Relaxed crystal structures

Ca7Mn16ZnAs16 (P3m1), relaxed in r2SCAN:
{"group": "P3m1", "cell": {"a": 8.434, "c": 13.929}, "sites": [["Zn", "1a", 0, 0, 0.0669], ["Ca", "3d", 0.4981, 0.5019, -0.0052], ["Ca", "1a", 0, 0, 0.5043], ["Ca", "3d", 0.5002, 0.4998, 0.5031], ["Mn", "3d", 0.1694, 0.8306, 0.1919], ["Mn", "1c", "2/3", "1/3", 0.1888], ["Mn", "3d", 0.1674, 0.8326, 0.6919], ["Mn", "1c", "2/3", "1/3", 0.6915], ["As", "3d", 0.1666, 0.8334, 0.3719], ["As", "1c", "2/3", "1/3", 0.3679], ["As", "3d", 0.1663, 0.8337, 0.872], ["As", "1c", "2/3", "1/3", 0.8719], ["Mn", "3d", 0.8348, 0.1652, 0.3106], ["Mn", "1b", "1/3", "2/3", 0.3114], ["Mn", "3d", 0.8355, 0.1645, 0.8127], ["Mn", "1b", "1/3", "2/3", 0.8101], ["As", "3d", 0.8359, 0.1641, 0.128], ["As", "1b", "1/3", "2/3", 0.1293], ["As", "3d", 0.8333, 0.1667, 0.6304], ["As", "1b", "1/3", "2/3", 0.6286]]}

Ca7Mn16ZnAs16 (Cm), relaxed in r2SCAN:
{"group": "Cm", "cell": {"a": 14.678, "b": 8.422, "c": 13.907, "beta": 90.18}, "sites": [["Zn", "2a", 0.076, 0, 0.9784], ["Ca", "2a", 0.4995, 0, 0.0039], ["Ca", "4b", 0.2563, 0.2555, 0.0014], ["Ca", "2a", -0.0009, 0, 0.4989], ["Ca", "2a", 0.4991, 0, 0.4993], ["Ca", "4b", 0.25, 0.2518, 0.4996], ["Mn", "2a", 0.8364, 0, 0.1887], ["Mn", "2a", 0.3354, 0, 0.1895], ["Mn", "4b", 0.0816, 0.2512, 0.1885], ["Mn", "2a", 0.8317, 0, 0.6907], ["Mn", "2a", 0.3357, 0, 0.6897], ["Mn", "4b", 0.0825, 0.2469, 0.6907], ["Mn", "2a", 0.1649, 0, 0.3107], ["Mn", "2a", 0.6679, 0, 0.3098], ["Mn", "4b", 0.4158, 0.2488, 0.3096], ["Mn", "2a", 0.1727, 0, 0.8069], ["Mn", "2a", 0.669, 0, 0.8127], ["Mn", "4b", 0.4167, 0.2544, 0.8115], ["As", "2a", 0.8336, 0, 0.3711], ["As", "2a", 0.3312, 0, 0.3708], ["As", "4b", 0.0829, 0.2507, 0.3705], ["As", "2a", 0.8334, 0, 0.8707], ["As", "2a", 0.336, 0, 0.8711], ["As", "4b", 0.083, 0.2455, 0.8733], ["As", "2a", 0.1667, 0, 0.1276], ["As", "2a", 0.668, 0, 0.1291], ["As", "4b", 0.4174, 0.2498, 0.1297], ["As", "2a", 0.1679, 0, 0.6284], ["As", "2a", 0.6645, 0, 0.632], ["As", "4b", 0.417, 0.2512, 0.6296]]}

Ca7Mn16BeAs16 (Cm), relaxed in r2SCAN:
{"group": "Cm", "cell": {"a": 14.707, "b": 8.39, "c": 13.844, "beta": 90.52}, "sites": [["Be", "2a", 0.0968, 0, 0.9682], ["Ca", "2a", 0.5001, 0, 0.0047], ["Ca", "4b", 0.2574, 0.2559, 0.001], ["Ca", "2a", -0.0001, 0, 0.4984], ["Ca", "2a", 0.4992, 0, 0.4989], ["Ca", "4b", 0.2501, 0.2523, 0.4996], ["Mn", "2a", 0.8368, 0, 0.1883], ["Mn", "2a", 0.3303, 0, 0.1878], ["Mn", "4b", 0.0804, 0.2517, 0.1862], ["Mn", "2a", 0.8307, 0, 0.6906], ["Mn", "2a", 0.3384, 0, 0.6893], ["Mn", "4b", 0.0833, 0.2445, 0.6933], ["Mn", "2a", 0.164, 0, 0.3059], ["Mn", "2a", 0.6681, 0, 0.3094], ["Mn", "4b", 0.4152, 0.2475, 0.3098], ["Mn", "2a", 0.178, 0, 0.8067], ["Mn", "2a", 0.6668, 0, 0.8155], ["Mn", "4b", 0.4186, 0.2582, 0.8128], ["As", "2a", 0.8336, 0, 0.3713], ["As", "2a", 0.3294, 0, 0.3703], ["As", "4b", 0.083, 0.2501, 0.3691], ["As", "2a", 0.8318, 0, 0.8707], ["As", "2a", 0.3404, 0, 0.8708], ["As", "4b", 0.0846, 0.2344, 0.8779], ["As", "2a", 0.1608, 0, 0.1179], ["As", "2a", 0.6684, 0, 0.1285], ["As", "4b", 0.4158, 0.2471, 0.1301], ["As", "2a", 0.1699, 0, 0.6287], ["As", "2a", 0.6634, 0, 0.6335], ["As", "4b", 0.4183, 0.2525, 0.63]]}

Ca7Mn16BeAs16 (Cm), relaxed in HSE06:
{"group": "Cm", "cell": {"a": 14.943, "b": 8.508, "c": 13.911, "beta": 90.52}, "sites": [["Be", "2a", 0.096, 0, 0.9693], ["Ca", "2a", 0.4998, 0, 0.0056], ["Ca", "4b", 0.2576, 0.2553, 0.0015], ["Ca", "2a", -0.0003, 0, 0.4981], ["Ca", "2a", 0.4996, 0, 0.4992], ["Ca", "4b", 0.25, 0.2528, 0.4996], ["Mn", "2a", 0.8375, 0, 0.1854], ["Mn", "2a", 0.3315, 0, 0.1864], ["Mn", "4b", 0.0801, 0.2512, 0.1834], ["Mn", "2a", 0.83, 0, 0.689], ["Mn", "2a", 0.3399, 0, 0.6869], ["Mn", "4b", 0.0836, 0.2428, 0.6909], ["Mn", "2a", 0.1638, 0, 0.3093], ["Mn", "2a", 0.6681, 0, 0.3106], ["Mn", "4b", 0.4151, 0.2471, 0.3116], ["Mn", "2a", 0.1802, 0, 0.8066], ["Mn", "2a", 0.6667, 0, 0.8184], ["Mn", "4b", 0.419, 0.2602, 0.8158], ["As", "2a", 0.8333, 0, 0.373], ["As", "2a", 0.329, 0, 0.3729], ["As", "4b", 0.0827, 0.2503, 0.3706], ["As", "2a", 0.8304, 0, 0.8728], ["As", "2a", 0.3415, 0, 0.8723], ["As", "4b", 0.0852, 0.2311, 0.8803], ["As", "2a", 0.162, 0, 0.1164], ["As", "2a", 0.6687, 0, 0.1261], ["As", "4b", 0.4157, 0.2464, 0.1283], ["As", "2a", 0.1711, 0, 0.6256], ["As", "2a", 0.6627, 0, 0.6327], ["As", "4b", 0.4188, 0.2534, 0.6285]]}

Ca7Mn16BeAs16 (Cm), relaxed in r2SCAN:
{"group": "Cm", "cell": {"a": 13.91, "b": 16.75, "c": 7.327, "beta": 90.64}, "sites": [["Be", "2a", 0.9674, 0, 0.1947], ["Ca", "4b", 0.002, 0.1273, 0.5113], ["Ca", "4b", 0.0029, 0.2503, 0.0002], ["Ca", "4b", -0.0001, 0.3753, 0.5028], ["Ca", "2a", -0.0021, 0.5, -0.0039], ["Mn", "2a", 0.1801, 0, 0.6748], ["Mn", "4b", 0.1844, 0.1245, 0.1604], ["Mn", "4b", 0.1921, 0.2525, 0.6661], ["Mn", "4b", 0.1903, 0.3769, 0.1681], ["Mn", "2a", 0.1915, 0.5, 0.6684], ["Mn", "2a", 0.3085, 0, 0.3274], ["Mn", "4b", 0.3091, 0.1249, 0.8333], ["Mn", "4b", 0.3162, 0.2549, 0.3357], ["Mn", "4b", 0.3165, 0.3778, 0.8312], ["Mn", "2a", 0.3048, 0.5, 0.3453], ["As", "2a", 0.3658, 0, 0.6631], ["As", "4b", 0.3692, 0.126, 0.1677], ["As", "4b", 0.373, 0.2498, 0.6698], ["As", "4b", 0.3782, 0.3831, 0.1655], ["As", "2a", 0.3725, 0.5, 0.6634], ["As", "2a", 0.1176, 0, 0.3249], ["As", "4b", 0.1299, 0.1285, 0.8308], ["As", "4b", 0.1325, 0.2519, 0.3332], ["As", "4b", 0.1316, 0.3761, 0.8348], ["As", "2a", 0.1269, 0.5, 0.3352]]}

Ca7Mn16BeAs16 (Pm), relaxed in r2SCAN:
{"group": "Pm", "cell": {"a": 7.357, "b": 16.776, "c": 6.928, "beta": 90.5}, "sites": [["Be", "1a", 0.1909, 0, 0.923], ["Ca", "2c", 0.514, 0.1262, -0.0025], ["Ca", "2c", -0.0001, 0.2478, 0.0049], ["Ca", "2c", 0.5007, 0.3745, 0.0053], ["Ca", "1b", 0.0011, 0.5, 0.0043], ["Mn", "1a", 0.6682, 0, 0.3642], ["Mn", "2c", 0.1582, 0.1224, 0.375], ["Mn", "2c", 0.6671, 0.2499, 0.383], ["Mn", "2c", 0.1671, 0.3736, 0.3833], ["Mn", "1b", 0.6665, 0.5, 0.3835], ["Mn", "1a", 0.3438, 0, 0.5894], ["Mn", "2c", 0.8303, 0.1229, 0.6203], ["Mn", "2c", 0.3361, 0.2459, 0.627], ["Mn", "2c", 0.8356, 0.3753, 0.6248], ["Mn", "1b", 0.3338, 0.5, 0.6264], ["As", "1a", 0.6592, 0, 0.7291], ["As", "2c", 0.1649, 0.1162, 0.7473], ["As", "2c", 0.6694, 0.2502, 0.7454], ["As", "2c", 0.1685, 0.3728, 0.7463], ["As", "1b", 0.6672, 0.5, 0.7469], ["As", "1a", 0.3226, 0, 0.2242], ["As", "2c", 0.8319, 0.1262, 0.2592], ["As", "2c", 0.3327, 0.2478, 0.2639], ["As", "2c", 0.8344, 0.3751, 0.2619], ["As", "1b", 0.3334, 0.5, 0.2634]]}

Ca7Mn16SiAs16 (Cm), relaxed in r2SCAN:
{"group": "Cm", "cell": {"a": 14.656, "b": 8.429, "c": 13.856, "beta": 90.12}, "sites": [["Si", "2a", 0.0343, 0, 0.9915], ["Ca", "2a", 0.4995, 0, 0.0029], ["Ca", "4b", 0.254, 0.2533, 0.0003], ["Ca", "2a", -0.0006, 0, 0.4994], ["Ca", "2a", 0.4989, 0, 0.4991], ["Ca", "4b", 0.2496, 0.2509, 0.4999], ["Mn", "2a", 0.8357, 0, 0.1882], ["Mn", "2a", 0.3344, 0, 0.1881], ["Mn", "4b", 0.082, 0.2515, 0.1879], ["Mn", "2a", 0.8319, 0, 0.6904], ["Mn", "2a", 0.3348, 0, 0.69], ["Mn", "4b", 0.0824, 0.2474, 0.6921], ["Mn", "2a", 0.1646, 0, 0.3076], ["Mn", "2a", 0.6676, 0, 0.3098], ["Mn", "4b", 0.4158, 0.2493, 0.309], ["Mn", "2a", 0.1705, 0, 0.8111], ["Mn", "2a", 0.668, 0, 0.8127], ["Mn", "4b", 0.4166, 0.2534, 0.8118], ["As", "2a", 0.8334, 0, 0.371], ["As", "2a", 0.3309, 0, 0.3696], ["As", "4b", 0.083, 0.2501, 0.3699], ["As", "2a", 0.8332, 0, 0.8711], ["As", "2a", 0.3357, 0, 0.8714], ["As", "4b", 0.0829, 0.2436, 0.8758], ["As", "2a", 0.1643, 0, 0.1224], ["As", "2a", 0.6678, 0, 0.1286], ["As", "4b", 0.4173, 0.2504, 0.1282], ["As", "2a", 0.1673, 0, 0.6302], ["As", "2a", 0.6643, 0, 0.6316], ["As", "4b", 0.4168, 0.2508, 0.6296]]}

Ca7Mn16BeAs16 (Pm), relaxed in r2SCAN:
{"group": "Pm", "cell": {"a": 7.275, "b": 16.714, "c": 6.927, "beta": 89.59}, "sites": [["Be", "1a", 0.3251, 0, 0.6246], ["Mn", "1a", 0.0209, 0, 1.0702], ["Ca", "2c", 0.4944, 0.1221, 0.9987], ["Ca", "2c", 0.0013, 0.2452, -0.0034], ["Ca", "2c", 0.5005, 0.3733, -0.0002], ["Ca", "1b", 0.0008, 0.5, -0.0002], ["Mn", "1a", 0.6582, 0, 0.3741], ["Mn", "2c", 0.16, 0.1233, 0.3859], ["Mn", "2c", 0.6673, 0.2472, 0.3784], ["Mn", "2c", 0.1679, 0.3736, 0.38], ["Mn", "1b", 0.6683, 0.5, 0.379], ["Mn", "2c", 0.8297, 0.1182, 0.6228], ["Mn", "2c", 0.3291, 0.2433, 0.6248], ["Mn", "2c", 0.8333, 0.3733, 0.6204], ["Mn", "1b", 0.3333, 0.5, 0.6213], ["As", "1a", 0.6334, 0, 0.7308], ["As", "2c", 0.1625, 0.1124, 0.7472], ["As", "2c", 0.6664, 0.2468, 0.7407], ["As", "2c", 0.1674, 0.3726, 0.7424], ["As", "1b", 0.6674, 0.5, 0.742], ["As", "1a", 0.325, 0, 0.2652], ["As", "2c", 0.8354, 0.1201, 0.2511], ["As", "2c", 0.3326, 0.2472, 0.2609], ["As", "2c", 0.8346, 0.3732, 0.2572], ["As", "1b", 0.3342, 0.5, 0.2582]]}
